Relaxed surfaces of C4Hf8Br7SeAu (P3m1)

Miller indices refer to the conventional cell with roughly a = 6.9 Å, c = 10.5 Å. A slab's termination, or an adsorbate's site, needn't be the most stable one. Unless it was free, the lattice is the bulk crystal's, which may come from another functional.

A (0001) slab (1 Au, 7 Br, 4 C, 8 Hf and 1 Se atoms), relaxed in r2SCAN with the first 9 atoms held:
21
Lattice="6.9541 0 0 -3.4771 6.0224 0 0 0 23.3915" pbc="T T F"
Au 3.477 2.007 6.218
Br 0 2.009 8.485
Br -1.737 5.018 8.485
Br 1.737 5.018 8.485
Se 3.477 2.007 8.643
Hf 1.744 1.007 10.391
Hf 5.21 1.007 10.391
Hf 0 4.015 10.394
Hf 3.477 4.009 10.391
C 0 0 11.579
C -1.732 3.015 11.578
C 1.732 3.015 11.578
C 0 6.015 11.578
Hf 0 2.015 12.706
Hf 3.477 2.007 12.699
Hf -1.732 5.015 12.706
Hf 1.732 5.015 12.706
Br 1.741 1.005 14.632
Br 5.214 1.005 14.632
Br 0 4.015 14.641
Br 3.477 4.013 14.632

A (0001) slab with H added as an adsorbate (1 Au, 7 Br, 4 C, 1 H, 8 Hf and 1 Se atoms), relaxed in r2SCAN with the first 16 atoms held:
22
Lattice="6.9541 0 0 -3.4771 6.0224 0 0 0 23.3915" pbc="T T F"
Br 1.741 1.005 6.266
Br 5.213 1.005 6.266
Br 0 4.015 6.259
Br 3.477 4.012 6.266
Hf 0 2.015 8.192
Hf 3.477 2.007 8.2
Hf -1.732 5.015 8.192
Hf 1.732 5.015 8.192
C 0 0 9.325
C -1.732 3.015 9.331
C 1.732 3.015 9.331
C 0 6.014 9.331
Hf 1.744 1.007 10.5
Hf 5.21 1.007 10.5
Hf 0 4.015 10.497
Hf 3.477 4.009 10.5
Se 3.479 2.009 12.258
Br 0.001 2.009 12.388
Br -1.736 5.019 12.387
Br 1.736 5.018 12.388
Au 3.281 1.752 14.726
H 3.132 1.554 16.273

A (0001) slab with OH added as an adsorbate (1 Au, 7 Br, 4 C, 1 H, 8 Hf, 1 O and 1 Se atoms), relaxed in r2SCAN with the first 16 atoms held:
23
Lattice="6.9541 0 0 -3.4771 6.0224 0 0 0 23.3915" pbc="T T F"
Br 1.741 1.005 6.266
Br 5.213 1.005 6.266
Br 0 4.015 6.259
Br 3.477 4.012 6.266
Hf 0 2.015 8.192
Hf 3.477 2.007 8.2
Hf -1.732 5.015 8.192
Hf 1.732 5.015 8.192
C 0 0 9.325
C -1.732 3.015 9.331
C 1.732 3.015 9.331
C 0 6.014 9.331
Hf 1.744 1.007 10.5
Hf 5.21 1.007 10.5
Hf 0 4.015 10.497
Hf 3.477 4.009 10.5
Se 3.474 2.016 12.261
Br -0.002 2.009 12.39
Br -1.737 5.021 12.391
Br 1.736 5.022 12.39
Au 3.428 1.858 14.615
O 3.343 1.581 16.542
H 3.672 2.374 16.981

A (0001) slab (1 Au, 7 Br, 4 C, 8 Hf and 1 Se atoms), relaxed in r2SCAN with the first 16 atoms held:
21
Lattice="6.9541 0 0 -3.4771 6.0224 0 0 0 23.3915" pbc="T T F"
Br 1.741 1.005 6.266
Br 5.213 1.005 6.266
Br 0 4.015 6.259
Br 3.477 4.012 6.266
Hf 0 2.015 8.192
Hf 3.477 2.007 8.2
Hf -1.732 5.015 8.192
Hf 1.732 5.015 8.192
C 0 0 9.325
C -1.732 3.015 9.331
C 1.732 3.015 9.331
C 0 6.014 9.331
Hf 1.744 1.007 10.5
Hf 5.21 1.007 10.5
Hf 0 4.015 10.497
Hf 3.477 4.009 10.5
Se 3.477 2.008 12.246
Br 0 2.009 12.407
Br -1.736 5.018 12.408
Br 1.736 5.018 12.408
Au 3.481 2.016 14.668
